Relaxed structures from a DFT study of these cases:
- a layer of atomic F on the stepped Mo(321) surface; 5.4 F atoms/nm²
- subsurface interstitial F under the stepped Mo(321) surface

They can include metastable forms, forms that only their symmetry keeps from distorting, and reference structures, such as a clean host or a free molecule. Many lattices were held, and may come from another functional. Learned potentials proposed many of the starting structures, and made any amorphous part.

A slab (3 F and 39 Mo atoms), relaxed in rev-vdW-DF2 with the first 12 atoms held:
42
Lattice="8.1806 0 0 -3.6358 6.802 0 0 0 23.6" pbc="T T F"
Mo 0.909 1.943 5.5
Mo 3.636 1.943 5.5
Mo 6.363 1.943 5.5
Mo 0 4.373 6.341
Mo 2.727 4.373 6.341
Mo 5.454 4.373 6.341
Mo 0 0 7.183
Mo 2.727 0 7.183
Mo 5.454 0 7.183
Mo -0.909 2.429 8.025
Mo 1.818 2.429 8.025
Mo 4.545 2.429 8.025
Mo -1.85 4.843 8.811
Mo 0.877 4.843 8.811
Mo 3.603 4.843 8.811
Mo 0.882 0.466 9.689
Mo 3.609 0.466 9.689
Mo 6.336 0.466 9.689
Mo -0.005 2.907 10.529
Mo 2.722 2.907 10.529
Mo 5.449 2.907 10.529
Mo -0.912 5.345 11.391
Mo 1.815 5.345 11.391
Mo 4.541 5.345 11.391
Mo 1.825 0.959 12.233
Mo 4.552 0.959 12.233
Mo 7.279 0.959 12.233
Mo 0.863 3.386 13.028
Mo 3.589 3.386 13.028
Mo 6.316 3.386 13.028
Mo -2.769 5.747 13.928
Mo -0.042 5.747 13.928
Mo 2.684 5.747 13.928
Mo -0.071 1.481 14.611
Mo 2.656 1.481 14.611
Mo 5.383 1.481 14.611
Mo -0.906 3.843 15.534
Mo 1.821 3.843 15.534
Mo 4.548 3.843 15.534
F 0.466 4.069 17.083
F 3.192 4.069 17.083
F 5.919 4.068 17.083

A slab (3 F and 39 Mo atoms), relaxed in rev-vdW-DF2 with the first 12 atoms held:
42
Lattice="8.1806 0 0 -3.6358 6.802 0 0 0 23.6" pbc="T T F"
Mo 0.909 1.943 5.5
Mo 3.636 1.943 5.5
Mo 6.363 1.943 5.5
Mo 0 4.373 6.341
Mo 2.727 4.373 6.341
Mo 5.454 4.373 6.341
Mo 0 0 7.183
Mo 2.727 0 7.183
Mo 5.454 0 7.183
Mo -0.909 2.429 8.025
Mo 1.818 2.429 8.025
Mo 4.545 2.429 8.025
Mo -1.849 4.844 8.804
Mo 0.876 4.844 8.811
Mo 3.604 4.841 8.807
Mo 0.881 0.468 9.688
Mo 3.61 0.463 9.684
Mo 6.335 0.466 9.681
Mo -0.014 2.909 10.534
Mo 2.715 2.911 10.529
Mo 5.451 2.9 10.524
Mo -0.906 5.343 11.385
Mo 4.549 5.345 11.364
Mo 1.815 5.354 11.386
Mo 1.832 0.972 12.22
Mo 4.55 0.962 12.229
Mo 7.274 0.972 12.247
Mo 3.613 3.387 12.99
Mo 0.879 3.382 13.075
Mo 6.324 3.389 13.063
Mo 2.694 5.732 13.88
Mo -2.777 5.803 13.897
Mo -0.054 5.801 13.933
Mo -0.044 1.392 14.642
Mo 2.674 1.5 14.635
Mo 5.362 1.525 14.69
Mo 1.852 3.833 15.433
Mo 4.522 3.866 15.502
Mo -0.939 3.983 15.475
F 6.761 1.088 16.254
F 0.546 4.058 17.007
F 5.818 4.208 17.059

A slab (3 F and 39 Mo atoms), relaxed in rev-vdW-DF2 with the first 12 atoms held:
42
Lattice="8.1806 0 0 -3.6358 6.802 0 0 0 23.6" pbc="T T F"
Mo 0.909 1.943 5.5
Mo 3.636 1.943 5.5
Mo 6.363 1.943 5.5
Mo 0 4.373 6.341
Mo 2.727 4.373 6.341
Mo 5.454 4.373 6.341
Mo 0 0 7.183
Mo 2.727 0 7.183
Mo 5.454 0 7.183
Mo -0.909 2.429 8.025
Mo 1.818 2.429 8.025
Mo 4.545 2.429 8.025
Mo -1.85 4.843 8.811
Mo 0.877 4.841 8.806
Mo 3.604 4.845 8.809
Mo 0.881 0.465 9.685
Mo 3.606 0.465 9.68
Mo 6.336 0.463 9.686
Mo -0.012 2.899 10.534
Mo 2.725 2.908 10.524
Mo 5.443 2.91 10.524
Mo -0.906 5.343 11.375
Mo 1.819 5.347 11.373
Mo 4.545 5.34 11.393
Mo 1.831 0.956 12.238
Mo 4.559 0.971 12.222
Mo 7.291 0.951 12.242
Mo 0.892 3.37 13.012
Mo 3.594 3.386 13.04
Mo 6.333 3.406 13.054
Mo -2.771 5.743 13.925
Mo 0.006 5.743 13.897
Mo 2.692 5.764 13.917
Mo 2.705 1.426 14.626
Mo 5.366 1.454 14.619
Mo -0.095 1.539 14.657
Mo -0.873 3.833 15.434
Mo 4.503 3.78 15.526
Mo 1.802 3.912 15.487
F 1.172 0.36 15.88
F -2.195 4.107 17.006
F 3.109 4.01 17.096

A slab (3 F and 39 Mo atoms), relaxed in rev-vdW-DF2 with the first 12 atoms held:
42
Lattice="8.1806 0 0 -3.6358 6.802 0 0 0 23.6" pbc="T T F"
Mo 0.909 1.943 5.5
Mo 3.636 1.943 5.5
Mo 6.363 1.943 5.5
Mo 0 4.373 6.341
Mo 2.727 4.373 6.341
Mo 5.454 4.373 6.341
Mo 0 0 7.183
Mo 2.727 0 7.183
Mo 5.454 0 7.183
Mo -0.909 2.429 8.025
Mo 1.818 2.429 8.025
Mo 4.545 2.429 8.025
Mo 0.879 4.85 8.818
Mo 3.621 4.843 8.793
Mo -1.842 4.854 8.812
Mo 0.885 0.467 9.688
Mo 3.607 0.472 9.676
Mo 6.34 0.467 9.681
Mo -0.011 2.898 10.545
Mo 2.696 2.939 10.515
Mo 5.458 2.933 10.523
Mo 1.878 5.302 11.287
Mo -0.903 5.325 11.426
Mo 4.556 5.351 11.411
Mo 4.465 1.114 12.112
Mo 1.827 0.935 12.248
Mo 7.34 0.974 12.232
Mo 3.606 3.382 13.033
Mo 0.878 3.338 13.135
Mo 6.33 3.357 13.073
F 1.526 6.312 13.175
Mo -2.688 5.671 14.039
Mo -0.191 5.615 14.17
Mo 3.038 5.531 14.318
Mo -0.075 1.374 14.639
Mo 2.677 1.4 14.678
Mo 5.346 1.567 14.666
Mo 1.899 3.668 15.529
Mo -0.906 3.749 15.666
Mo 4.63 3.656 15.722
F 0.582 3.893 17.133
F 5.896 3.963 17.295

A slab (3 F and 39 Mo atoms), relaxed in rev-vdW-DF2 with the first 12 atoms held:
42
Lattice="8.1806 0 0 -3.6358 6.802 0 0 0 23.6" pbc="T T F"
Mo 0.909 1.943 5.5
Mo 3.636 1.943 5.5
Mo 6.363 1.943 5.5
Mo 0 4.373 6.341
Mo 2.727 4.373 6.341
Mo 5.454 4.373 6.341
Mo 0 0 7.183
Mo 2.727 0 7.183
Mo 5.454 0 7.183
Mo -0.909 2.429 8.025
Mo 1.818 2.429 8.025
Mo 4.545 2.429 8.025
Mo 0.908 4.83 8.777
Mo 3.606 4.843 8.823
Mo -1.849 4.851 8.796
Mo 0.869 0.48 9.7
Mo 3.619 0.483 9.67
Mo 6.34 0.467 9.7
Mo -0.01 2.9 10.534
Mo 5.448 2.897 10.548
Mo 2.722 2.907 10.555
Mo -0.832 5.348 11.13
Mo 1.823 5.352 11.424
Mo 4.518 5.352 11.415
Mo 1.813 1.018 12.237
Mo 4.538 0.925 12.27
Mo 7.291 0.962 12.273
Mo 6.269 3.299 13.099
Mo 0.925 3.375 13.121
Mo 3.629 3.395 13.067
F -1.231 5.336 13.131
Mo 2.772 5.769 14.012
Mo -2.912 5.803 14.229
Mo 0.264 5.866 14.429
Mo -0.045 1.464 14.705
Mo 2.697 1.492 14.699
Mo 5.431 1.481 14.688
Mo 1.845 3.764 15.546
Mo 4.547 3.865 15.64
Mo -0.874 3.74 15.707
F 0.613 3.837 17.216
F 5.855 3.93 17.24

A slab (3 F and 39 Mo atoms), relaxed in rev-vdW-DF2 with the first 12 atoms held:
42
Lattice="8.1806 0 0 -3.6358 6.802 0 0 0 23.6" pbc="T T F"
Mo 0.909 1.943 5.5
Mo 3.636 1.943 5.5
Mo 6.363 1.943 5.5
Mo 0 4.373 6.341
Mo 2.727 4.373 6.341
Mo 5.454 4.373 6.341
Mo 0 0 7.183
Mo 2.727 0 7.183
Mo 5.454 0 7.183
Mo -0.909 2.429 8.025
Mo 1.818 2.429 8.025
Mo 4.545 2.429 8.025
Mo -1.83 4.847 8.799
Mo 0.886 4.846 8.819
Mo 3.607 4.852 8.809
Mo 0.887 0.465 9.685
Mo 3.62 0.467 9.683
Mo 6.337 0.466 9.675
Mo 0 2.924 10.548
Mo 2.721 2.895 10.546
Mo 5.43 2.941 10.503
Mo 4.565 5.256 11.283
Mo -0.861 5.335 11.408
Mo 1.842 5.335 11.425
Mo 7.158 1.113 12.141
Mo 1.946 1.004 12.223
Mo 4.564 0.952 12.229
F -3.333 6.58 12.974
Mo 0.89 3.375 13.122
Mo 3.623 3.378 13.074
Mo 6.314 3.398 13.124
Mo 0.039 5.723 14.004
Mo 2.686 5.642 14.067
Mo -2.554 5.399 14.49
Mo 2.712 1.407 14.657
Mo 5.405 1.367 14.662
Mo -0.149 1.551 14.717
Mo 1.866 3.759 15.533
Mo -0.86 3.596 15.81
Mo 4.605 3.606 15.754
F 0.646 3.981 17.211
F 5.891 3.52 17.39

A slab (3 F and 39 Mo atoms), relaxed in rev-vdW-DF2 with the first 12 atoms held:
42
Lattice="8.1806 0 0 -3.6358 6.802 0 0 0 23.6" pbc="T T F"
Mo 0.909 1.943 5.5
Mo 3.636 1.943 5.5
Mo 6.363 1.943 5.5
Mo 0 4.373 6.341
Mo 2.727 4.373 6.341
Mo 5.454 4.373 6.341
Mo 0 0 7.183
Mo 2.727 0 7.183
Mo 5.454 0 7.183
Mo -0.909 2.429 8.025
Mo 1.818 2.429 8.025
Mo 4.545 2.429 8.025
Mo 0.878 4.846 8.803
Mo 3.627 4.834 8.782
Mo -1.848 4.855 8.819
Mo 0.872 0.489 9.69
Mo 3.606 0.468 9.681
Mo 6.341 0.472 9.69
Mo 2.711 2.919 10.532
Mo 5.447 2.91 10.532
Mo -0.012 2.911 10.554
Mo -1.023 5.306 11.328
Mo 1.938 5.313 11.272
Mo 4.547 5.348 11.394
Mo 1.784 0.995 12.248
Mo 7.269 0.95 12.269
Mo 4.563 1.142 12.252
F 0.525 5.91 12.663
Mo 3.591 3.413 13.042
Mo 6.336 3.416 13.122
Mo 0.864 3.32 13.186
Mo -2.768 5.743 14.02
Mo 2.797 5.742 14.054
Mo -0.239 5.651 14.572
Mo -0.076 1.4 14.656
Mo 2.684 1.422 14.689
Mo 5.366 1.476 14.68
Mo 1.884 3.734 15.553
Mo 4.474 3.784 15.601
Mo -0.924 3.734 15.779
F 0.627 3.733 17.232
F 5.735 3.941 17.244

A slab (3 F and 39 Mo atoms), relaxed in rev-vdW-DF2 with the first 12 atoms held:
42
Lattice="8.1806 0 0 -3.6358 6.802 0 0 0 23.6" pbc="T T F"
Mo 0.909 1.943 5.5
Mo 3.636 1.943 5.5
Mo 6.363 1.943 5.5
Mo 0 4.373 6.341
Mo 2.727 4.373 6.341
Mo 5.454 4.373 6.341
Mo 0 0 7.183
Mo 2.727 0 7.183
Mo 5.454 0 7.183
Mo -0.909 2.429 8.025
Mo 1.818 2.429 8.025
Mo 4.545 2.429 8.025
Mo -1.86 4.849 8.8
Mo 0.876 4.855 8.822
Mo 3.599 4.862 8.827
Mo 0.887 0.465 9.698
Mo 3.601 0.475 9.683
Mo 6.34 0.456 9.713
Mo 0.125 2.841 10.438
Mo 5.303 2.808 10.465
Mo 2.723 2.924 10.569
Mo 1.831 5.372 11.443
Mo 4.512 5.392 11.445
Mo -0.807 5.622 11.454
F -1.368 3.653 11.598
Mo 7.316 0.925 12.333
Mo 1.844 1.01 12.306
Mo 4.603 0.995 12.359
Mo 3.611 3.406 13.105
Mo 0.934 3.427 13.202
Mo 6.257 3.316 13.536
Mo -2.766 5.822 14.028
Mo -0.053 5.766 14.071
Mo 2.731 5.775 14.051
Mo -0.027 1.411 14.714
Mo 2.676 1.479 14.72
Mo 5.38 1.376 14.818
Mo 1.86 3.832 15.566
Mo -0.962 3.947 15.713
Mo 4.437 3.916 15.663
F 0.652 3.992 17.203
F 5.767 4.204 17.241

A slab (3 F and 39 Mo atoms), relaxed in rev-vdW-DF2 with the first 12 atoms held:
42
Lattice="8.1806 0 0 -3.6358 6.802 0 0 0 23.6" pbc="T T F"
Mo 0.909 1.943 5.5
Mo 3.636 1.943 5.5
Mo 6.363 1.943 5.5
Mo 0 4.373 6.341
Mo 2.727 4.373 6.341
Mo 5.454 4.373 6.341
Mo 0 0 7.183
Mo 2.727 0 7.183
Mo 5.454 0 7.183
Mo -0.909 2.429 8.025
Mo 1.818 2.429 8.025
Mo 4.545 2.429 8.025
Mo -1.867 4.866 8.799
Mo 0.88 4.858 8.821
Mo 3.614 4.852 8.827
Mo 0.877 0.432 9.693
Mo 3.615 0.451 9.704
Mo 6.339 0.458 9.715
Mo 2.86 2.93 10.443
Mo -0.164 2.981 10.404
Mo 5.451 2.907 10.553
Mo 4.558 5.349 11.436
Mo 1.858 5.394 11.448
Mo -0.872 5.312 11.458
F 1.309 2.529 11.739
Mo 7.272 0.943 12.325
Mo 4.595 0.956 12.301
Mo 1.95 0.713 12.419
Mo 3.673 3.413 13.097
Mo 6.333 3.399 13.15
Mo 0.857 3.551 13.458
Mo -2.723 5.757 14.046
Mo 2.771 5.782 14.047
Mo 0 5.816 14.11
Mo -0.082 1.43 14.707
Mo 2.716 1.506 14.729
Mo 5.416 1.481 14.725
Mo 1.906 3.844 15.623
Mo 4.558 3.841 15.636
Mo -1 3.866 15.678
F 0.533 4.039 17.159
F 5.795 4.039 17.279

A slab (3 F and 39 Mo atoms), relaxed in rev-vdW-DF2 with the first 12 atoms held:
42
Lattice="8.1806 0 0 -3.6358 6.802 0 0 0 23.6" pbc="T T F"
Mo 0.909 1.943 5.5
Mo 3.636 1.943 5.5
Mo 6.363 1.943 5.5
Mo 0 4.373 6.341
Mo 2.727 4.373 6.341
Mo 5.454 4.373 6.341
Mo 0 0 7.183
Mo 2.727 0 7.183
Mo 5.454 0 7.183
Mo -0.909 2.429 8.025
Mo 1.818 2.429 8.025
Mo 4.545 2.429 8.025
Mo 3.606 4.833 8.84
Mo -1.88 4.875 8.796
Mo 0.882 4.864 8.807
Mo 0.89 0.429 9.677
Mo 3.618 0.462 9.71
Mo 6.338 0.458 9.715
Mo -0.098 3.054 10.325
Mo 2.785 2.908 10.546
Mo 5.444 2.899 10.57
Mo 1.826 5.312 11.435
Mo 4.555 5.336 11.442
Mo -0.871 5.311 11.46
F 0.564 2.123 11.986
Mo 4.58 0.929 12.31
Mo 2.006 0.755 12.393
Mo 7.184 0.813 12.356
Mo 3.618 3.377 13.092
Mo 6.305 3.389 13.166
Mo 0.941 3.583 13.401
Mo -2.734 5.728 14.051
Mo -0.002 5.794 14.106
Mo 2.755 5.8 14.091
Mo 2.671 1.498 14.741
Mo 5.409 1.465 14.744
Mo -0.114 1.448 14.8
Mo 1.886 3.808 15.639
Mo 4.572 3.851 15.628
Mo -0.955 3.793 15.699
F 0.538 4.005 17.201
F 5.814 4.002 17.27

A slab (3 F and 39 Mo atoms), relaxed in rev-vdW-DF2 with the first 12 atoms held:
42
Lattice="8.1806 0 0 -3.6358 6.802 0 0 0 23.6" pbc="T T F"
Mo 0.909 1.943 5.5
Mo 3.636 1.943 5.5
Mo 6.363 1.943 5.5
Mo 0 4.373 6.341
Mo 2.727 4.373 6.341
Mo 5.454 4.373 6.341
Mo 0 0 7.183
Mo 2.727 0 7.183
Mo 5.454 0 7.183
Mo -0.909 2.429 8.025
Mo 1.818 2.429 8.025
Mo 4.545 2.429 8.025
Mo -1.811 4.867 8.578
Mo 3.576 4.84 8.805
Mo 0.894 4.846 8.855
Mo 3.592 0.435 9.714
Mo 6.354 0.431 9.718
Mo 0.882 0.529 9.724
Mo 5.397 2.643 10.581
Mo 0.059 2.882 10.596
Mo 2.743 2.908 10.601
F -2.214 4.604 10.569
Mo 1.855 5.358 11.482
Mo -0.707 5.479 11.647
Mo 4.431 5.453 11.626
Mo 1.858 0.991 12.34
Mo 4.602 0.972 12.357
Mo 7.31 0.995 12.359
Mo 3.641 3.404 13.118
Mo 0.921 3.41 13.18
Mo 6.356 3.405 13.222
Mo -2.73 5.797 14.081
Mo 0.003 5.805 14.096
Mo 2.743 5.786 14.11
Mo -0.045 1.474 14.745
Mo 2.709 1.513 14.725
Mo 5.449 1.494 14.747
Mo 1.897 3.843 15.576
Mo 4.532 3.879 15.643
Mo -0.914 3.86 15.658
F 0.588 4.077 17.159
F 5.859 4.075 17.227

A slab (3 F and 39 Mo atoms), relaxed in rev-vdW-DF2 with the first 12 atoms held:
42
Lattice="8.1806 0 0 -3.6358 6.802 0 0 0 23.6" pbc="T T F"
Mo 0.909 1.943 5.5
Mo 3.636 1.943 5.5
Mo 6.363 1.943 5.5
Mo 0 4.373 6.341
Mo 2.727 4.373 6.341
Mo 5.454 4.373 6.341
Mo 0 0 7.183
Mo 2.727 0 7.183
Mo 5.454 0 7.183
Mo -0.909 2.429 8.025
Mo 1.818 2.429 8.025
Mo 4.545 2.429 8.025
Mo -1.851 4.843 8.81
Mo 0.876 4.843 8.809
Mo 3.603 4.842 8.809
Mo 0.882 0.465 9.688
Mo 3.606 0.467 9.684
Mo 6.334 0.462 9.681
Mo -0.01 2.902 10.532
Mo 2.716 2.908 10.528
Mo 5.452 2.905 10.522
Mo -0.906 5.34 11.379
Mo 1.821 5.348 11.383
Mo 4.538 5.344 11.384
Mo 1.83 0.956 12.245
Mo 4.551 0.961 12.223
Mo 7.285 0.958 12.244
Mo 3.613 3.385 12.993
Mo 6.309 3.399 13.028
Mo 0.893 3.375 13.067
Mo -2.749 5.729 13.912
Mo -0.02 5.748 13.896
Mo 2.705 5.756 13.927
Mo 5.374 1.461 14.616
Mo 2.691 1.437 14.654
Mo -0.136 1.52 14.652
Mo 1.874 3.844 15.44
Mo -0.924 3.838 15.515
Mo 4.499 3.784 15.507
F 1.17 0.364 15.879
F 0.554 4.075 17.024
F 5.824 4.119 17.06
